Relaxed structures from a DFT study of O at the coincidence interface of Cu(111) with O-terminated α-Al2O3(0001)

They can include metastable forms and reference structures, such as a clean host or a free molecule. Learned potentials proposed many of the starting structures, and made any amorphous part.

A periodic cell (Al32Cu89O61), relaxed in r2SCAN with the first 33 atoms held:
182
Lattice="8.8491 2.1896 0 -6.3208 6.5688 0 -5.0566 1.4597 24.2337" pbc="T T T"
Al -5.668 4.018 20.464
Al -1.266 5.081 20.464
Al -8.868 7.306 20.464
Al -4.425 8.388 20.479
Al -0.605 2.545 20.688
Al 3.775 3.622 20.688
Al -3.803 5.859 20.688
Al 0.632 6.928 20.709
O 2.323 3.228 21.606
O -3.418 7.313 21.606
O -5.859 8.053 21.606
O -2.062 2.115 21.668
O -4.718 2.909 21.668
O -0.275 4.017 21.669
O -2.702 4.812 21.668
O -5.242 5.409 21.669
O -1.436 9.169 21.669
O 1.787 5.976 21.751
O -7.97 6.215 21.751
O -0.77 6.404 21.751
Cu -3.16 3.279 22.769
Cu 0.541 5.309 23.058
Cu -6.769 5.469 23.058
Cu -0.724 7.817 23.058
Cu -5.756 3.238 23.263
Cu -1.898 5.547 23.263
Cu -8.148 7.62 23.263
Cu -0.692 3.242 23.363
Cu 1.855 3.245 23.362
Cu -4.363 5.435 23.363
Cu -5.639 7.639 23.362
Cu -10.747 7.728 23.363
Cu -3.169 7.71 23.362
Cu -3.167 3.231 0.869
Cu 3.12 1.015 1.05
Cu 1.927 3.209 1.043
Cu 0.614 1.083 1.066
Cu -0.657 3.237 1.064
Cu 4.431 3.246 1.06
Cu 6.918 3.248 1.072
Cu -4.427 5.401 1.053
Cu -1.901 5.386 1.058
Cu 0.64 5.416 1.14
Cu 3.179 5.439 1.068
Cu -0.653 7.601 1.138
Cu 1.884 7.629 1.143
Cu 3.157 2.438 3.107
Cu -1.916 2.471 3.113
Cu 0.622 2.472 3.122
Cu -3.182 4.617 3.091
Cu 1.904 4.636 3.14
Cu 4.431 4.64 3.099
Cu -4.454 6.825 3.11
Cu -1.926 6.813 3.138
Cu 3.146 6.827 3.146
Cu -0.653 0.289 3.158
Cu 5.678 2.457 3.151
Cu -0.651 4.647 3.156
Cu 0.614 6.834 3.189
Cu -0.642 1.698 5.208
Cu 1.879 1.677 5.156
Cu 4.417 1.673 5.186
Cu -4.443 3.841 5.178
Cu -1.919 3.871 5.202
Cu 0.615 3.88 5.202
Cu 3.155 3.855 5.174
Cu 5.687 3.87 5.195
Cu -5.708 6.048 5.194
Cu -3.187 6.036 5.17
Cu 1.879 6.048 5.213
Cu -0.663 6.063 5.226
Cu 0.624 8.257 5.221
Cu 1.855 3.089 7.223
Cu 4.414 3.091 7.24
Cu -4.434 5.231 7.23
Cu -5.684 7.452 7.238
Cu -3.172 7.456 7.192
Cu -1.883 0.909 7.283
Cu -3.179 3.078 7.267
Cu -0.658 3.114 7.287
Cu -1.924 5.309 7.298
Cu 0.58 5.305 7.285
Cu 3.116 5.26 7.258
Cu -0.647 7.479 7.283
Cu 1.884 7.46 7.276
Cu 3.046 2.317 9.196
Cu -4.351 6.587 9.224
Cu 0.58 2.198 9.307
Cu -3.105 4.48 9.316
Cu 1.755 4.463 9.325
Cu 4.328 4.524 9.316
Cu -6.903 6.642 9.348
Cu -0.607 8.968 9.29
Cu -1.931 2.316 9.351
Cu -5.683 4.458 9.358
Cu -0.666 4.548 9.359
Cu 0.649 6.729 9.361
O -1.944 7.821 10.308
Cu -2.4 6.179 11.291
Cu -1.042 1.244 11.397
Cu 0.9 3.118 11.448
Cu -1.714 3.714 11.39
Cu -4.24 4.458 11.4
Cu 2.843 4.848 11.389
Cu 0.352 5.46 11.428
Cu -5.05 7.022 11.427
Cu 2.088 7.421 11.422
Cu -3.483 2.018 11.453
Cu -0.385 8.01 11.495
Cu 3.395 2.319 11.567
O -2.737 4.9 12.741
O -3.497 7.286 12.748
O 0.417 1.619 12.808
O -2.022 2.195 12.842
O 4.867 2.718 12.829
O -4.69 2.919 12.84
O 2.415 3.288 12.834
O -0.289 4.009 12.814
O -5.203 5.471 12.826
O 1.704 5.962 12.811
O -7.876 6.194 12.803
O -0.738 6.542 12.781
Al -5.684 4.051 13.83
Al -1.266 5.156 13.799
Al -8.838 7.336 13.839
Al -4.425 8.415 13.83
Al -3.8 5.88 14.021
Al -0.628 2.598 14.051
Al 3.816 3.691 14.076
Al 0.634 6.951 14.05
O 0.905 2.871 15.034
O -1.652 3.777 15.022
O -4.301 4.405 15.032
O 2.783 4.863 15.046
O -6.689 5.055 15.042
O 0.114 5.489 15.038
O -2.262 6.16 15.008
O -4.805 7.05 15.034
O -7.461 7.681 15.039
O -0.373 8.142 15.038
O -3.041 8.773 15.034
O -3.514 1.773 15.06
Al -3.157 3.317 15.926
Al 1.265 4.404 15.93
Al -6.316 6.589 15.928
Al -1.891 7.686 15.921
Al -5.688 4.032 16.392
Al -1.261 5.129 16.378
Al -8.843 7.318 16.398
Al -4.42 8.411 16.391
O -2.178 2.294 17.247
O -4.521 2.961 17.248
O 2.243 3.388 17.24
O -0.1 4.059 17.244
O -2.768 4.654 17.241
O -5.346 5.57 17.249
O -0.916 6.666 17.249
O -3.253 7.333 17.235
O -5.933 7.932 17.239
O -1.501 9.026 17.25
O 1.654 5.747 17.258
O -7.685 6.242 17.259
Al -0.626 2.567 18.126
Al 3.794 3.659 18.127
Al -3.79 5.852 18.124
Al 0.632 6.944 18.138
Al -3.158 3.29 18.585
Al 1.269 4.383 18.594
Al -6.32 6.578 18.595
Al -1.9 7.667 18.591
O 0.75 2.875 19.429
O -4.756 6.878 19.429
O -2.945 8.866 19.428
O -3.676 1.791 19.458
O -1.606 3.586 19.458
O -4.197 4.482 19.457
O 2.822 4.702 19.456
O -6.836 5.082 19.487
O 0.232 5.572 19.485
O -2.395 6.156 19.454
O -7.379 7.758 19.455
O -0.349 7.961 19.485

A slab (Al32Cu89O60), relaxed in r2SCAN with the first 33 atoms held:
181
Lattice="8.8491 2.1896 0 -6.3208 6.5688 0 0 0 36.83" pbc="T T F"
Al 1.896 1.819 15.084
Al 6.302 2.927 15.069
Al -1.266 5.08 15.069
Al 3.181 6.208 15.069
Al -0.605 2.545 15.293
Al 3.775 3.622 15.293
Al -3.803 5.859 15.293
Al 0.632 6.928 15.314
O 2.903 0.744 16.211
O 0.462 1.484 16.211
O 2.323 3.228 16.211
O 4.885 2.6 16.274
O -0.275 4.017 16.274
O 6.787 4.305 16.273
O -2.702 4.812 16.273
O 4.132 5.099 16.273
O 3.607 7.598 16.274
O 7.2 1.836 16.356
O 1.787 5.976 16.356
O -0.77 6.404 16.356
Cu 5.689 5.468 17.374
Cu 0.541 5.309 17.663
Cu 2.08 7.658 17.663
Cu -0.725 7.817 17.663
Cu 7.022 3.241 17.867
Cu 3.093 5.427 17.867
Cu -1.898 5.547 17.867
Cu 0.682 1.07 17.967
Cu 3.152 1.142 17.967
Cu -0.692 3.242 17.968
Cu 1.855 3.245 17.967
Cu 4.422 3.349 17.968
Cu -4.363 5.435 17.968
O -3.718 4.334 6.498
O 4.138 5.763 7.091
O -0.111 5.978 7.245
O 0.678 1.385 7.348
O -0.789 3.369 7.272
O 3.117 3.21 7.376
O 1.299 5.551 7.427
O -4.463 6.942 7.357
O 0.825 8.274 7.448
O -1.96 2.46 7.487
O 4.543 2.614 7.468
O -2.943 5.09 7.489
Al 6.335 3.03 8.122
Al 2.84 6.123 8.247
Al 2.048 1.953 8.284
Al -1.262 4.922 8.252
Al 0.494 7.05 8.675
Al -0.567 2.43 8.819
Al -3.872 5.898 8.849
Al 3.883 3.585 8.968
O 0.989 2.91 9.516
O -2.222 6.159 9.515
O 2.164 7.228 9.519
O 5.421 4.006 9.583
O 2.784 4.835 9.562
O 4.498 6.565 9.631
O 5.855 1.594 9.674
O 3.26 2.112 9.69
O 7.699 3.22 9.659
O -1.606 3.739 9.665
O 0.093 5.467 9.654
O 1.493 0.487 9.776
Al -3.138 3.327 10.529
Al 1.254 4.404 10.527
Al -1.887 7.624 10.58
Al 2.509 8.733 10.559
Al 6.323 2.909 10.941
Al -1.232 5.105 10.945
Al 3.185 6.213 10.945
Al 1.89 1.796 11.012
O -2.187 2.271 11.835
O 4.815 2.453 11.843
O 2.251 3.375 11.804
O -0.086 4.031 11.837
O -2.766 4.653 11.816
O 4.327 5.122 11.806
O 1.669 5.74 11.812
O 1.156 8.4 11.841
O 0.368 1.359 11.855
O -0.919 6.632 11.86
O -3.247 7.306 11.862
O 3.488 7.73 11.852
Al -0.641 2.554 12.737
Al 3.795 3.647 12.731
Al -3.795 5.828 12.739
Al 0.637 6.922 12.738
Al 8.843 2.192 13.208
Al 1.269 4.367 13.193
Al 5.692 5.463 13.181
Al -1.899 7.655 13.215
O 3.371 2.294 14.024
O 0.75 2.866 14.025
O -1.606 3.583 14.047
O -4.197 4.47 14.043
O 2.824 4.699 14.038
O -4.758 6.868 14.027
O -1.065 1.184 14.055
O 5.17 3.974 14.051
O 0.236 5.565 14.072
O -2.396 6.144 14.059
O 2.011 7.26 14.08
O -0.345 7.955 14.081
Cu 0.632 6.927 19.706
Cu -1.93 2.522 19.896
Cu 5.695 2.53 19.901
Cu 8.219 2.514 19.904
Cu -3.121 4.721 19.893
Cu -0.621 4.752 19.901
Cu 1.867 4.752 19.904
Cu 4.419 4.779 19.896
Cu -1.868 6.948 19.905
Cu 3.142 6.929 19.899
Cu 0.616 2.537 19.977
Cu 3.158 2.567 19.976
Cu -4.408 6.921 19.976
Cu 6.941 1.796 21.941
Cu -0.616 6.196 21.941
Cu 1.882 6.209 21.94
Cu -0.65 1.793 21.989
Cu 1.894 1.813 22.016
Cu 4.421 1.814 21.991
Cu -1.89 3.989 21.96
Cu 0.63 4.005 21.988
Cu 3.154 4.026 21.987
Cu 5.672 4.001 21.964
Cu -5.693 6.19 21.984
Cu -3.14 6.188 21.982
Cu 4.432 6.207 21.962
Cu -0.637 3.26 24.038
Cu 1.898 3.275 24.044
Cu 4.418 3.273 24.048
Cu 6.935 3.265 24.038
Cu -1.894 5.449 24.022
Cu -4.429 5.469 24.038
Cu 0.63 5.464 24.025
Cu 3.156 5.477 24.026
Cu 5.681 5.457 24.036
Cu -0.643 7.646 24.032
Cu 1.881 7.657 24.024
Cu 0.629 1.077 24.053
Cu 3.153 1.071 24.052
Cu -1.913 2.545 26.113
Cu 0.649 2.54 26.096
Cu 3.162 2.511 26.099
Cu 5.689 2.535 26.117
Cu 8.219 2.557 26.094
Cu -3.193 4.729 26.087
Cu -0.647 4.724 26.083
Cu 1.893 4.723 26.085
Cu 4.407 4.719 26.111
Cu -4.434 6.914 26.146
Cu -1.913 6.888 26.088
Cu 0.624 6.924 26.084
Cu 3.134 6.94 26.086
Cu 4.462 1.717 28.132
Cu 7.035 1.833 28.142
Cu -0.601 1.889 28.133
Cu 3.125 3.893 28.14
Cu 0.565 4.011 28.125
Cu -1.984 4.061 28.138
Cu 1.894 6.125 28.123
Cu -0.602 6.218 28.124
Cu 4.313 6.181 28.126
Cu 1.924 1.769 28.24
Cu 5.674 3.994 28.201
Cu -5.696 6.234 28.236
Cu -3.225 6.161 28.233
Cu 3.764 2.57 30.19
Cu 7.853 3.055 30.193
Cu 1.428 3.165 30.175
Cu -1.049 3.391 30.226
Cu -3.456 4.156 30.188
Cu 3.227 5.042 30.223
Cu 0.613 5.45 30.197
Cu -1.773 5.885 30.169
Cu 2.181 7.303 30.169
Cu -0.34 7.921 30.225
Cu 5.67 3.987 30.601

A slab (Al32Cu89O61), relaxed in r2SCAN with the first 33 atoms held:
182
Lattice="8.8491 2.1896 0 -6.3208 6.5688 0 0 0 36.83" pbc="T T F"
Al 1.896 1.819 15.084
Al 6.302 2.927 15.069
Al -1.266 5.081 15.069
Al 3.181 6.208 15.069
Al -0.605 2.545 15.293
Al 3.775 3.622 15.293
Al -3.803 5.859 15.293
Al 0.632 6.928 15.314
O 2.903 0.744 16.211
O 0.462 1.484 16.211
O 2.323 3.228 16.211
O 4.885 2.6 16.274
O -0.275 4.017 16.274
O 6.787 4.305 16.273
O -2.702 4.812 16.273
O 4.131 5.099 16.273
O 3.607 7.599 16.274
O 7.2 1.836 16.356
O 1.787 5.976 16.356
O -0.77 6.404 16.356
Cu 5.689 5.469 17.374
Cu 0.541 5.309 17.663
Cu 2.08 7.659 17.663
Cu -0.724 7.817 17.663
Cu 7.022 3.241 17.867
Cu 3.093 5.428 17.867
Cu -1.898 5.547 17.867
Cu 0.682 1.07 17.967
Cu 3.152 1.141 17.967
Cu -0.692 3.242 17.968
Cu 1.855 3.245 17.967
Cu 4.423 3.349 17.968
Cu -4.363 5.435 17.968
O -3.718 4.335 6.497
O 4.137 5.765 7.089
O -0.111 5.979 7.245
O 0.677 1.386 7.348
O -0.789 3.369 7.272
O 3.118 3.211 7.376
O 1.3 5.552 7.428
O -4.463 6.943 7.357
O 0.825 8.275 7.448
O -1.96 2.461 7.487
O 4.543 2.616 7.467
O -2.943 5.091 7.489
Al 6.334 3.031 8.122
Al 2.841 6.123 8.249
Al 2.048 1.954 8.283
Al -1.261 4.923 8.252
Al 0.495 7.05 8.674
Al -0.567 2.43 8.818
Al -3.872 5.899 8.849
Al 3.883 3.585 8.968
O 0.989 2.91 9.516
O -2.222 6.159 9.515
O 2.163 7.228 9.52
O 5.421 4.007 9.583
O 2.784 4.835 9.562
O 4.498 6.565 9.63
O 5.854 1.594 9.674
O 3.26 2.112 9.69
O 7.699 3.22 9.659
O -1.607 3.739 9.665
O 0.093 5.468 9.654
O 1.492 0.487 9.776
Al -3.138 3.328 10.529
Al 1.253 4.404 10.527
Al -1.887 7.624 10.58
Al 2.509 8.733 10.559
Al 6.323 2.909 10.94
Al -1.232 5.105 10.945
Al 3.184 6.214 10.945
Al 1.89 1.796 11.012
O -2.187 2.272 11.835
O 4.815 2.453 11.842
O 2.251 3.375 11.803
O -0.086 4.032 11.837
O -2.766 4.654 11.816
O 4.327 5.122 11.805
O 1.668 5.741 11.813
O 1.156 8.4 11.842
O 0.368 1.359 11.855
O -0.919 6.632 11.86
O -3.247 7.306 11.862
O 3.488 7.73 11.852
Al -0.641 2.555 12.737
Al 3.795 3.647 12.731
Al -3.796 5.828 12.739
Al 0.637 6.923 12.738
Al 8.843 2.192 13.208
Al 1.269 4.367 13.193
Al 5.692 5.463 13.181
Al -1.899 7.656 13.215
O 3.371 2.294 14.024
O 0.75 2.866 14.025
O -1.606 3.583 14.047
O -4.197 4.47 14.043
O 2.824 4.699 14.038
O -4.758 6.869 14.027
O -1.065 1.185 14.055
O 5.17 3.974 14.051
O 0.236 5.565 14.072
O -2.396 6.144 14.058
O 2.011 7.261 14.08
O -0.345 7.955 14.082
Cu 0.633 6.928 19.704
Cu -1.929 2.522 19.894
Cu 5.697 2.53 19.899
Cu 8.221 2.514 19.904
Cu -3.121 4.722 19.894
Cu -0.62 4.752 19.9
Cu 1.867 4.753 19.904
Cu 4.42 4.78 19.895
Cu -1.867 6.946 19.905
Cu 3.143 6.931 19.9
Cu 0.618 2.537 19.977
Cu 3.159 2.567 19.978
Cu -4.407 6.921 19.979
Cu 6.945 1.796 21.938
Cu -0.612 6.196 21.94
Cu 1.884 6.21 21.941
Cu -0.645 1.796 21.985
Cu 1.898 1.816 22.021
Cu 4.426 1.815 21.988
Cu -1.887 3.99 21.961
Cu 0.632 4.007 21.988
Cu 3.152 4.029 21.987
Cu 5.674 4.004 21.957
Cu -5.69 6.193 21.991
Cu -3.136 6.189 21.987
Cu 4.431 6.21 21.961
Cu -0.631 3.261 24.036
Cu 4.417 3.276 24.035
Cu 6.94 3.262 24.022
Cu -4.42 5.465 24.046
Cu -1.887 5.452 24.028
Cu 0.634 5.462 24.028
Cu 3.156 5.477 24.028
Cu 5.685 5.46 24.032
Cu -0.634 7.642 24.028
Cu 1.886 7.653 24.026
Cu 0.629 1.081 24.058
Cu 3.162 1.076 24.054
Cu 1.894 3.277 24.054
Cu -1.897 2.536 26.085
Cu 0.636 2.539 26.12
Cu 3.154 2.537 26.1
Cu 5.678 2.537 26.084
Cu 8.213 2.539 26.094
Cu -3.161 4.727 26.106
Cu -0.63 4.721 26.09
Cu 1.896 4.731 26.104
Cu 4.407 4.732 26.098
Cu -4.428 6.925 26.125
Cu -1.896 6.908 26.099
Cu 0.625 6.913 26.092
Cu 3.153 6.931 26.093
Cu 4.4 1.805 28.14
Cu 6.956 1.807 28.119
Cu 5.688 4.006 28.111
Cu 1.894 6.17 28.131
Cu -0.605 1.791 28.157
Cu 1.885 1.812 28.227
Cu -1.897 4.009 28.154
Cu 0.649 3.973 28.172
Cu 3.126 3.963 28.18
Cu -5.686 6.205 28.191
Cu -3.177 6.185 28.166
Cu -0.653 6.168 28.159
Cu 4.408 6.195 28.155
Cu -0.671 3.268 30.115
Cu 4.453 3.278 30.128
Cu 6.961 3.257 30.131
Cu 0.624 5.432 30.144
Cu 3.146 5.441 30.142
Cu 1.866 7.594 30.135
Cu 3.26 1.132 30.203
Cu 5.681 5.402 30.169
Cu -0.579 7.667 30.161
Cu -4.495 5.402 30.253
Cu -1.845 5.416 30.345
O -3.241 6.238 31.331

A slab (Al32Cu89O60), relaxed in r2SCAN with the first 33 atoms held:
181
Lattice="8.8491 2.1896 0 -6.3208 6.5688 0 0 0 36.83" pbc="T T F"
Al 1.896 1.819 15.084
Al 6.302 2.927 15.069
Al -1.266 5.081 15.069
Al 3.181 6.208 15.069
Al -0.605 2.545 15.293
Al 3.775 3.622 15.293
Al -3.803 5.859 15.293
Al 0.632 6.928 15.314
O 2.903 0.744 16.211
O 0.462 1.484 16.211
O 2.323 3.228 16.211
O 4.885 2.6 16.274
O -0.275 4.017 16.274
O 6.787 4.305 16.273
O -2.702 4.812 16.273
O 4.131 5.099 16.273
O 3.607 7.599 16.274
O 7.2 1.836 16.356
O 1.787 5.976 16.356
O -0.77 6.404 16.356
Cu 5.689 5.469 17.374
Cu 0.541 5.309 17.663
Cu 2.08 7.659 17.663
Cu -0.724 7.817 17.663
Cu 7.022 3.241 17.867
Cu 3.093 5.428 17.867
Cu -1.898 5.547 17.867
Cu 0.682 1.07 17.967
Cu 3.152 1.141 17.967
Cu -0.692 3.242 17.968
Cu 1.855 3.245 17.967
Cu 4.423 3.349 17.968
Cu -4.363 5.435 17.968
O -3.717 4.334 6.497
O 4.138 5.765 7.09
O -0.111 5.979 7.245
O 0.676 1.386 7.349
O -0.79 3.369 7.272
O 3.117 3.211 7.376
O 1.3 5.551 7.428
O -4.465 6.942 7.357
O 0.824 8.275 7.448
O -1.961 2.461 7.487
O 4.542 2.615 7.468
O -2.943 5.092 7.488
Al 6.334 3.03 8.122
Al 2.842 6.124 8.249
Al 2.047 1.954 8.284
Al -1.262 4.922 8.252
Al 0.494 7.05 8.674
Al -0.567 2.43 8.818
Al -3.872 5.899 8.849
Al 3.883 3.585 8.968
O 0.989 2.91 9.516
O -2.223 6.159 9.515
O 2.163 7.229 9.52
O 5.42 4.006 9.583
O 2.784 4.836 9.562
O 4.498 6.566 9.63
O 5.855 1.594 9.674
O 3.26 2.112 9.69
O 7.698 3.22 9.659
O -1.607 3.739 9.665
O 0.093 5.468 9.655
O 1.493 0.488 9.776
Al -3.138 3.328 10.529
Al 1.253 4.404 10.527
Al -1.887 7.624 10.58
Al 2.509 8.733 10.559
Al 6.323 2.909 10.941
Al -1.233 5.105 10.945
Al 3.184 6.214 10.945
Al 1.89 1.797 11.012
O -2.187 2.272 11.835
O 4.815 2.453 11.842
O 2.251 3.375 11.804
O -0.086 4.032 11.837
O -2.766 4.654 11.816
O 4.327 5.122 11.806
O 1.668 5.741 11.812
O 1.156 8.4 11.842
O 0.368 1.36 11.855
O -0.919 6.633 11.86
O -3.247 7.306 11.862
O 3.488 7.73 11.852
Al -0.641 2.555 12.737
Al 3.795 3.647 12.731
Al -3.796 5.828 12.739
Al 0.637 6.923 12.738
Al 8.843 2.192 13.208
Al 1.269 4.367 13.193
Al 5.692 5.463 13.181
Al -1.899 7.656 13.215
O 3.371 2.294 14.024
O 0.75 2.866 14.025
O -1.606 3.584 14.047
O -4.197 4.47 14.043
O 2.824 4.699 14.038
O -4.758 6.869 14.027
O -1.065 1.185 14.055
O 5.17 3.974 14.051
O 0.236 5.565 14.072
O -2.396 6.144 14.058
O 2.011 7.26 14.08
O -0.345 7.955 14.081
Cu 0.635 6.927 19.704
Cu -1.928 2.522 19.895
Cu 5.698 2.53 19.899
Cu 8.222 2.514 19.904
Cu -3.12 4.721 19.895
Cu -0.618 4.752 19.9
Cu 1.868 4.752 19.904
Cu 4.421 4.779 19.895
Cu -1.866 6.946 19.905
Cu 3.144 6.931 19.901
Cu 0.619 2.537 19.977
Cu 3.16 2.567 19.978
Cu -4.405 6.922 19.977
Cu 6.947 1.794 21.938
Cu -0.61 6.195 21.94
Cu 1.887 6.209 21.941
Cu -0.646 1.794 21.985
Cu 1.897 1.815 22.021
Cu 4.427 1.813 21.988
Cu -1.886 3.988 21.959
Cu 0.634 4.005 21.99
Cu 3.153 4.027 21.989
Cu 5.673 4 21.959
Cu -5.687 6.193 21.99
Cu -3.136 6.189 21.986
Cu 4.433 6.208 21.961
Cu -0.631 3.259 24.039
Cu 4.415 3.27 24.041
Cu 6.941 3.257 24.025
Cu -1.884 5.45 24.022
Cu -4.42 5.463 24.042
Cu 0.638 5.462 24.028
Cu 3.157 5.474 24.031
Cu 5.686 5.456 24.028
Cu -0.632 7.64 24.026
Cu 1.892 7.652 24.026
Cu 0.628 1.081 24.058
Cu 3.161 1.077 24.054
Cu 1.894 3.273 24.061
Cu -1.9 2.526 26.086
Cu 0.631 2.535 26.13
Cu 3.15 2.536 26.117
Cu 5.679 2.53 26.09
Cu 8.213 2.539 26.101
Cu -3.158 4.725 26.09
Cu -0.625 4.719 26.086
Cu 1.896 4.73 26.108
Cu 4.411 4.726 26.094
Cu -4.431 6.923 26.117
Cu -1.897 6.909 26.091
Cu 0.632 6.917 26.088
Cu 3.155 6.93 26.099
Cu 4.41 1.802 28.143
Cu 6.957 1.804 28.14
Cu -1.898 3.984 28.126
Cu 5.677 3.993 28.129
Cu -3.178 6.179 28.144
Cu -0.636 6.172 28.129
Cu 1.896 6.172 28.144
Cu 4.415 6.177 28.133
Cu -0.616 1.791 28.181
Cu 1.877 1.808 28.233
Cu 0.647 3.973 28.185
Cu 3.127 3.97 28.194
Cu -5.692 6.215 28.192
Cu 3.238 1.019 30.143
Cu -0.696 3.287 30.133
Cu 4.436 3.251 30.158
Cu 6.936 3.254 30.151
Cu -4.409 5.43 30.159
Cu -1.893 5.436 30.19
Cu 5.673 5.434 30.188
Cu 0.619 5.46 30.154
Cu 3.167 5.468 30.161
Cu -0.617 7.64 30.192
Cu 1.884 7.62 30.159

A slab (Al32Cu90O61), relaxed in r2SCAN with the first 33 atoms held:
183
Lattice="8.8491 2.1896 0 -6.3208 6.5688 0 0 0 36.83" pbc="T T F"
Al 1.896 1.819 15.084
Al 6.302 2.927 15.069
Al -1.266 5.081 15.069
Al 3.181 6.208 15.069
Al -0.605 2.545 15.293
Al 3.775 3.622 15.293
Al -3.803 5.859 15.293
Al 0.632 6.928 15.314
O 2.903 0.744 16.211
O 0.462 1.484 16.211
O 2.323 3.228 16.211
O 4.885 2.6 16.274
O -0.275 4.017 16.274
O 6.787 4.305 16.273
O -2.702 4.812 16.273
O 4.131 5.099 16.273
O 3.607 7.599 16.274
O 7.2 1.836 16.356
O 1.787 5.976 16.356
O -0.77 6.404 16.356
Cu 5.689 5.469 17.374
Cu 0.541 5.309 17.663
Cu 2.08 7.659 17.663
Cu -0.724 7.817 17.663
Cu 7.022 3.241 17.867
Cu 3.093 5.428 17.867
Cu -1.898 5.547 17.867
Cu 0.682 1.07 17.967
Cu 3.152 1.141 17.967
Cu -0.692 3.242 17.968
Cu 1.855 3.245 17.967
Cu 4.423 3.349 17.968
Cu -4.363 5.435 17.968
O -3.718 4.334 6.498
O 4.138 5.764 7.091
O -0.111 5.978 7.245
O 0.678 1.385 7.349
O -0.789 3.369 7.272
O 3.117 3.211 7.376
O 1.3 5.551 7.428
O -4.463 6.942 7.357
O 0.825 8.274 7.449
O -1.96 2.46 7.488
O 4.543 2.615 7.468
O -2.943 5.09 7.489
Al 6.335 3.03 8.122
Al 2.84 6.123 8.248
Al 2.048 1.954 8.284
Al -1.262 4.922 8.252
Al 0.494 7.05 8.675
Al -0.567 2.43 8.819
Al -3.872 5.898 8.849
Al 3.883 3.585 8.969
O 0.989 2.91 9.517
O -2.222 6.159 9.515
O 2.163 7.228 9.52
O 5.421 4.006 9.583
O 2.784 4.835 9.562
O 4.498 6.565 9.631
O 5.855 1.594 9.674
O 3.26 2.112 9.69
O 7.699 3.22 9.66
O -1.606 3.739 9.665
O 0.093 5.467 9.655
O 1.493 0.487 9.776
Al -3.138 3.328 10.53
Al 1.254 4.404 10.527
Al -1.887 7.624 10.58
Al 2.509 8.733 10.559
Al 6.323 2.909 10.941
Al -1.232 5.105 10.945
Al 3.184 6.213 10.945
Al 1.89 1.796 11.012
O -2.187 2.271 11.835
O 4.815 2.453 11.843
O 2.251 3.375 11.804
O -0.086 4.031 11.837
O -2.766 4.653 11.816
O 4.327 5.122 11.806
O 1.668 5.741 11.813
O 1.156 8.4 11.842
O 0.368 1.359 11.855
O -0.919 6.632 11.86
O -3.247 7.306 11.862
O 3.488 7.73 11.853
Al -0.641 2.554 12.737
Al 3.795 3.647 12.731
Al -3.795 5.828 12.739
Al 0.637 6.923 12.738
Al 8.843 2.192 13.208
Al 1.269 4.367 13.193
Al 5.692 5.463 13.181
Al -1.899 7.656 13.215
O 3.371 2.294 14.024
O 0.75 2.866 14.025
O -1.606 3.583 14.047
O -4.197 4.47 14.043
O 2.824 4.699 14.037
O -4.758 6.869 14.027
O -1.065 1.185 14.054
O 5.17 3.974 14.052
O 0.236 5.565 14.072
O -2.396 6.144 14.059
O 2.011 7.26 14.08
O -0.345 7.955 14.082
Cu 0.632 6.927 19.71
Cu -1.931 2.523 19.892
Cu 5.695 2.528 19.899
Cu 8.219 2.514 19.905
Cu -3.123 4.721 19.892
Cu -0.619 4.753 19.899
Cu 1.866 4.753 19.905
Cu 4.418 4.779 19.892
Cu -1.868 6.946 19.905
Cu 3.14 6.931 19.899
Cu 0.617 2.538 19.978
Cu 3.158 2.565 19.977
Cu -4.409 6.92 19.978
Cu 6.94 1.795 21.943
Cu -0.614 6.193 21.946
Cu 1.883 6.212 21.946
Cu -0.653 1.799 21.982
Cu 1.894 1.814 22.019
Cu 4.424 1.809 21.991
Cu -1.889 3.993 21.954
Cu 0.632 4.008 21.992
Cu 3.153 4.027 21.984
Cu 5.672 4 21.953
Cu -5.697 6.194 21.991
Cu -3.14 6.184 21.984
Cu 4.425 6.206 21.954
Cu 0.614 1.088 24.049
Cu 3.153 1.066 24.048
Cu -0.635 3.272 24.032
Cu 4.418 3.266 24.03
Cu 6.935 3.263 24.029
Cu -4.437 5.462 24.03
Cu -1.89 5.452 24.032
Cu 0.64 5.467 24.043
Cu 3.152 5.474 24.032
Cu 5.681 5.46 24.01
Cu -0.639 7.633 24.041
Cu 1.876 7.658 24.042
Cu 1.902 3.276 24.051
Cu 3.164 2.509 26.099
Cu 5.687 2.515 26.092
Cu -1.895 2.553 26.069
Cu 0.639 2.561 26.099
Cu 8.206 2.561 26.121
Cu -3.193 4.727 26.07
Cu -0.628 4.743 26.095
Cu 1.905 4.715 26.123
Cu 4.421 4.708 26.069
Cu -4.463 6.917 26.099
Cu -1.925 6.902 26.123
Cu 0.622 6.916 26.134
Cu 3.127 6.92 26.095
Cu 5.764 3.995 28.094
Cu -1.961 4.069 28.098
Cu 4.361 6.1 28.104
Cu 1.886 1.799 28.156
Cu 4.48 1.795 28.188
Cu 7.009 1.827 28.18
Cu -0.602 1.914 28.161
Cu 3.219 3.894 28.159
Cu 0.587 4.045 28.191
Cu -5.737 6.134 28.189
Cu 1.868 6.111 28.182
Cu -3.29 6.162 28.162
Cu -0.694 6.225 28.182
Cu 1.522 0.403 30.226
Cu 3.299 2.167 30.226
Cu 0.892 2.829 30.224
Cu 7.794 3.11 30.239
Cu 2.635 4.813 30.235
Cu 0.269 5.442 30.238
Cu -2.183 6.244 30.235
Cu 2.103 7.32 30.24
Cu -0.451 7.967 30.241
Cu -1.457 3.491 30.357
Cu 5.057 3.864 30.369
Cu -4.183 4.606 30.366
O 5.705 5.443 31.129
